Relaxed structures: Fm-3m NaF(100) on I-42m Zr3GeO8(001)

5 cells of NaF(100) on 2 of Zr3GeO8(001), with [031] along [110]; the film is strained by −1.5% and −1.5% in the plane and +0.7% along its normal. The learned potential PET-MAD placed the film on the substrate, for up to three pairs of terminations. DFT then relaxed up to 6 Å on each side of the interface, with the rest of the substrate held and the rest of the film rigid, and the same atoms of each slab alone.

The interface (40 F, 8 Ge, 40 Na, 64 O and 24 Zr atoms), relaxed in r2SCAN+rVV10:
176
Lattice="5.0088 5.0088 0 -5.0088 5.0088 0 0 0 51.84" pbc="T T F"
O 1.334 1.342 6.657
O -1.346 3.671 6.656
O 3.663 3.671 6.656
O 1.334 6.351 6.657
Ge 2.499 2.505 7.363
Ge 2.499 7.514 7.363
Zr -0.006 5.011 7.593
Zr 5.003 5.011 7.593
O 1.418 3.585 8.325
O -1.429 6.434 8.324
O 3.58 6.434 8.324
O 1.418 8.594 8.325
O 0.961 0.966 9.259
O -0.971 4.044 9.258
O 4.038 4.044 9.258
O 0.961 5.975 9.259
Zr -0.002 2.507 10.149
Zr -2.508 5.012 10.149
Zr 2.501 5.012 10.149
Zr -0.002 7.516 10.149
O -1.531 1.532 11.079
O -3.479 3.48 11.078
O 1.53 3.48 11.078
O -1.531 6.541 11.079
O 1.069 1.069 11.841
O -1.069 3.94 11.841
O 3.94 3.94 11.841
O 1.069 6.078 11.841
Ge 0 0 12.778
Zr -2.504 2.504 12.778
Zr 2.504 2.504 12.778
Ge 0 5.009 12.778
O -1.069 1.069 13.716
O -3.94 3.94 13.716
O 1.069 3.94 13.716
O -1.069 6.078 13.716
O 1.519 1.519 14.44
O -1.519 3.49 14.44
O 3.49 3.49 14.44
O 1.519 6.528 14.44
Zr 0 2.504 15.392
Zr -2.504 5.009 15.392
Zr 2.504 5.009 15.392
Zr 0 7.513 15.392
O -0.985 0.985 16.344
O -4.023 4.023 16.344
O 0.985 4.023 16.344
O -0.985 5.994 16.344
O 1.435 1.435 17.069
O -1.435 3.573 17.069
O 3.573 3.573 17.069
O 1.435 6.444 17.069
Zr 0 0 18.006
Ge -2.504 2.504 18.006
Ge 2.504 2.504 18.006
Zr 0 5.009 18.006
O -1.435 1.435 18.943
O -3.573 3.573 18.943
O 1.435 3.573 18.943
O -1.435 6.444 18.943
O 0.986 0.986 19.668
O -0.986 4.023 19.668
O 4.023 4.023 19.668
O 0.986 5.994 19.668
Zr 0 2.504 20.619
Zr -2.504 5.009 20.619
Zr 2.504 5.009 20.619
Zr 0 7.513 20.619
O -1.515 1.515 21.544
O 1.51 3.482 21.59
O -1.497 6.526 21.586
O 1.508 8.502 21.56
O -1.077 3.923 22.269
O 3.884 3.942 22.295
O -3.866 6.063 22.328
O 1.095 6.068 22.336
Ge 5.001 5.003 23.139
Ge 0.011 4.968 23.192
Zr 2.493 7.521 23.238
Zr -2.473 7.51 23.327
O -0.978 1.169 24.015
O -1.035 6.047 24.146
O 0.95 8.867 24.063
O 1.082 3.925 24.159
O -1.583 3.47 24.826
O 3.442 3.621 25.069
O 1.514 6.552 25.139
O -3.328 6.539 25.161
Zr -0.18 2.216 25.703
Zr 0.278 8.032 25.9
Zr 2.112 4.841 26.033
Zr -1.839 5.185 25.987
O 0.121 4.02 26.628
O 3.783 5.876 26.691
O -3.394 4.21 26.832
O -0.778 6.679 26.915
F 2.096 4.48 28.145
Na -2.054 7.376 28.923
F 0.919 1.556 29.015
Na -0.238 3.429 28.963
Na 3.959 5.526 28.957
Na 0.736 6.463 29.018
Na -3.214 4.414 29.118
F -2.238 2.382 29.177
F -1.203 5.34 29.236
F -0.195 8.492 29.157
Na 0.85 1.446 31.327
F -0.113 3.456 31.349
F 3.841 5.445 31.349
F -2.171 7.479 31.349
Na -2.157 2.453 31.376
F -3.186 4.448 31.433
Na -1.182 5.442 31.418
F 0.846 6.407 31.362
Na -0.159 8.441 31.384
Na 1.867 4.448 31.468
F 0.848 1.448 33.675
F -2.155 2.442 33.682
Na -0.154 3.442 33.676
Na -3.167 4.447 33.692
F 1.855 4.449 33.705
F -1.153 5.447 33.695
Na 3.865 5.452 33.674
Na 0.849 6.454 33.684
Na -2.161 7.446 33.681
F -0.163 8.448 33.688
Na 0.849 1.442 35.987
Na -2.156 2.444 35.987
F -0.153 3.445 35.987
F -3.158 4.447 35.987
Na 1.851 4.447 35.987
Na -1.155 5.449 35.987
F 3.854 5.449 35.987
F 0.849 6.451 35.987
F -2.156 7.453 35.987
Na -0.153 8.454 35.987
F 0.849 1.442 38.277
F -2.156 2.444 38.277
Na -0.153 3.445 38.277
Na -3.158 4.447 38.277
F 1.851 4.447 38.277
F -1.155 5.449 38.277
Na 3.854 5.449 38.277
Na 0.849 6.451 38.277
Na -2.156 7.453 38.277
F -0.153 8.454 38.277
Na 0.849 1.442 40.566
Na -2.156 2.444 40.566
F -0.153 3.445 40.566
F -3.158 4.447 40.566
Na 1.851 4.447 40.566
Na -1.155 5.449 40.566
F 3.854 5.449 40.566
F 0.849 6.451 40.566
F -2.156 7.453 40.566
Na -0.153 8.454 40.566
F 0.855 1.446 42.864
F -2.15 2.447 42.864
Na -0.147 3.449 42.872
Na -3.153 4.451 42.872
F 1.857 4.451 42.864
F -1.148 5.453 42.864
Na 3.86 5.452 42.872
Na 0.854 6.454 42.872
Na -2.151 7.456 42.872
F -0.146 8.458 42.864
Na 0.849 1.44 45.157
Na -2.157 2.442 45.157
F -0.152 3.444 45.195
F -3.158 4.446 45.195
Na 1.85 4.445 45.157
Na -1.155 5.447 45.157
F 3.855 5.447 45.195
F 0.849 6.449 45.195
F -2.156 7.451 45.195
Na -0.153 8.452 45.157

The strained slab of Fm-3m NaF(100) alone (40 F and 40 Na atoms), relaxed in r2SCAN+rVV10:
80
Lattice="5.0088 5.0088 0 -5.0088 5.0088 0 0 0 30.24" pbc="T T F"
F 0.854 1.437 7.066
F -2.152 2.439 7.067
Na -0.149 3.441 7.081
Na -3.153 4.444 7.084
F 1.856 4.443 7.066
F -1.15 5.444 7.067
Na 3.859 5.444 7.083
Na 0.854 6.445 7.084
Na -2.151 7.448 7.084
F -0.148 8.449 7.067
Na 0.853 1.438 9.375
Na -2.151 2.44 9.374
F -0.148 3.442 9.379
F -3.153 4.444 9.379
Na 1.855 4.444 9.376
Na -1.15 5.446 9.375
F 3.859 5.445 9.379
F 0.854 6.447 9.379
F -2.151 7.449 9.379
Na -0.146 8.45 9.376
F 0.853 1.442 11.68
F -2.152 2.444 11.68
Na -0.149 3.445 11.682
Na -3.155 4.448 11.68
F 1.855 4.447 11.681
F -1.15 5.449 11.68
Na 3.858 5.448 11.679
Na 0.853 6.45 11.68
Na -2.152 7.453 11.681
F -0.148 8.454 11.68
Na 0.854 1.445 13.982
Na -2.151 2.447 13.982
F -0.148 3.449 13.982
F -3.153 4.45 13.982
Na 1.856 4.45 13.982
Na -1.15 5.452 13.982
F 3.859 5.452 13.982
F 0.854 6.454 13.982
F -2.151 7.456 13.982
Na -0.148 8.457 13.982
F 0.854 1.445 16.271
F -2.151 2.447 16.271
Na -0.148 3.449 16.271
Na -3.153 4.45 16.271
F 1.856 4.45 16.271
F -1.15 5.452 16.271
Na 3.859 5.452 16.271
Na 0.854 6.454 16.271
Na -2.151 7.456 16.271
F -0.148 8.457 16.271
Na 0.854 1.445 18.561
Na -2.151 2.447 18.561
F -0.148 3.449 18.561
F -3.153 4.45 18.561
Na 1.856 4.45 18.561
Na -1.15 5.452 18.561
F 3.859 5.452 18.561
F 0.854 6.454 18.561
F -2.151 7.456 18.561
Na -0.148 8.457 18.561
F 0.861 1.449 20.859
F -2.145 2.45 20.859
Na -0.142 3.452 20.867
Na -3.148 4.454 20.867
F 1.862 4.454 20.859
F -1.143 5.456 20.859
Na 3.865 5.455 20.867
Na 0.859 6.457 20.867
Na -2.146 7.459 20.867
F -0.141 8.461 20.859
Na 0.854 1.443 23.151
Na -2.152 2.445 23.151
F -0.147 3.447 23.189
F -3.153 4.449 23.189
Na 1.855 4.448 23.151
Na -1.15 5.45 23.151
F 3.86 5.45 23.189
F 0.854 6.452 23.189
F -2.151 7.454 23.189
Na -0.148 8.455 23.151

The interface (40 F, 8 Ge, 40 Na, 64 O and 24 Zr atoms), relaxed in r2SCAN+rVV10:
176
Lattice="5.0088 5.0088 0 -5.0088 5.0088 0 0 0 51.84" pbc="T T F"
O 1.163 1.177 6.542
O -1.17 3.853 6.543
O 3.839 3.853 6.543
O 1.163 6.186 6.542
Zr -0.005 2.514 7.5
Zr -2.511 5.018 7.5
Zr 2.498 5.018 7.5
Zr -0.005 7.523 7.5
O -1.504 1.508 8.392
O -3.507 3.511 8.39
O 1.502 3.511 8.39
O -1.504 6.517 8.392
O 1.074 1.077 9.218
O -1.073 3.934 9.217
O 1.074 6.085 9.218
O -1.073 8.943 9.217
Ge 0 0 10.128
Zr -2.505 2.506 10.104
Zr 2.503 2.506 10.104
Ge 0 5.009 10.128
O -1.078 1.078 11.04
O -3.929 3.932 11.041
O 1.079 3.932 11.041
O -1.078 6.087 11.04
O 1.519 1.519 11.784
O -1.519 3.49 11.784
O 3.49 3.49 11.784
O 1.519 6.528 11.784
Zr 0 2.504 12.735
Zr -2.504 5.009 12.735
Zr 2.504 5.009 12.735
Zr 0 7.513 12.735
O -0.985 0.985 13.687
O -4.023 4.023 13.687
O 0.985 4.023 13.687
O -0.985 5.994 13.687
O 1.435 1.435 14.412
O -1.435 3.573 14.412
O 3.573 3.573 14.412
O 1.435 6.444 14.412
Zr 0 0 15.349
Ge -2.504 2.504 15.349
Ge 2.504 2.504 15.349
Zr 0 5.009 15.349
O -1.435 1.435 16.286
O -3.573 3.573 16.286
O 1.435 3.573 16.286
O -1.435 6.444 16.286
O 0.986 0.986 17.011
O -0.986 4.023 17.011
O 4.023 4.023 17.011
O 0.986 5.994 17.011
Zr 0 2.504 17.962
Zr -2.504 5.009 17.962
Zr 2.504 5.009 17.962
Zr 0 7.513 17.962
O -1.519 1.519 18.914
O -3.49 3.49 18.914
O 1.519 3.49 18.914
O -1.519 6.528 18.914
O 1.069 1.069 19.639
O -1.069 3.94 19.639
O 3.94 3.94 19.639
O 1.069 6.078 19.639
Ge 0 0 20.576
Zr -2.504 2.504 20.576
Zr 2.504 2.504 20.576
Ge 0 5.009 20.576
O -1.071 1.077 21.486
O 1.068 3.94 21.501
O -1.063 6.082 21.506
O 1.07 8.944 21.493
O -1.521 3.485 22.27
O -3.477 6.529 22.252
O 1.536 6.53 22.304
O -1.523 8.489 22.251
Zr -0.001 2.505 23.191
Zr -2.492 5.022 23.183
Zr 2.505 4.992 23.226
Zr -0.028 7.487 23.184
O -0.906 0.92 24.072
O 1.004 3.983 24.119
O -0.924 5.92 24.114
O 1.051 8.953 24.087
O -3.513 6.351 24.934
O -1.367 8.582 24.911
O -1.341 3.481 25.038
O 1.504 6.295 25.117
Zr -4.889 4.931 25.704
Ge -2.473 7.516 25.849
Zr -0.028 4.937 25.883
Ge 2.612 7.39 25.98
O -1.185 1.228 26.686
O 1.398 3.546 26.664
O -3.52 3.582 26.707
O -1.351 6.479 26.681
F -0.477 4.603 27.946
Na 0.284 2.681 28.751
Na -2.928 3.727 29.004
Na -1.815 6.819 28.982
F -3.801 5.729 29.052
Na 4.156 4.808 29.241
Na 1.278 5.774 29.2
F -1.797 1.872 29.307
F 2.205 3.78 29.347
F 0.148 7.715 29.292
F -2.797 3.811 31.439
Na -3.822 5.802 31.41
F -1.786 6.704 31.438
F 0.19 2.786 31.503
Na 2.211 3.729 31.52
F 4.207 4.784 31.524
F 1.173 5.75 31.497
Na 3.199 6.797 31.505
Na 0.196 7.78 31.494
Na -0.798 4.739 31.61
Na 0.201 2.751 33.802
Na -2.822 3.772 33.786
F 2.206 3.759 33.808
F -0.805 4.761 33.833
Na 4.209 4.775 33.794
F -3.804 5.771 33.786
Na 1.205 5.765 33.803
Na -1.808 6.766 33.788
F 3.194 6.782 33.804
F 0.194 7.767 33.795
F 0.197 2.762 36.102
F -2.808 3.764 36.102
Na 2.201 3.764 36.102
Na -0.805 4.766 36.102
F 4.204 4.766 36.102
Na -3.81 5.768 36.102
F 1.199 5.768 36.102
F -1.806 6.769 36.102
Na 3.203 6.769 36.102
Na 0.197 7.771 36.102
Na 0.197 2.762 38.392
Na -2.808 3.764 38.392
F 2.201 3.764 38.392
F -0.805 4.766 38.392
Na 4.204 4.766 38.392
F -3.81 5.768 38.392
Na 1.199 5.768 38.392
Na -1.806 6.769 38.392
F 3.203 6.769 38.392
F 0.197 7.771 38.392
F 0.197 2.762 40.682
F -2.808 3.764 40.682
Na 2.201 3.764 40.682
Na -0.805 4.766 40.682
F 4.204 4.766 40.682
Na -3.81 5.768 40.682
F 1.199 5.768 40.682
F -1.806 6.769 40.682
Na 3.203 6.769 40.682
Na 0.197 7.771 40.682
Na 0.203 2.766 42.987
Na -2.803 3.768 42.987
F 2.207 3.768 42.98
F -0.798 4.77 42.98
Na 4.21 4.769 42.987
F -3.803 5.771 42.98
Na 1.204 5.771 42.987
Na -1.801 6.773 42.987
F 3.209 6.773 42.98
F 0.204 7.775 42.98
F 0.198 2.761 45.31
F -2.808 3.762 45.31
Na 2.2 3.762 45.272
Na -0.805 4.764 45.272
F 4.205 4.764 45.31
Na -3.81 5.765 45.272
F 1.199 5.766 45.31
F -1.806 6.768 45.31
Na 3.202 6.767 45.272
Na 0.197 7.769 45.272
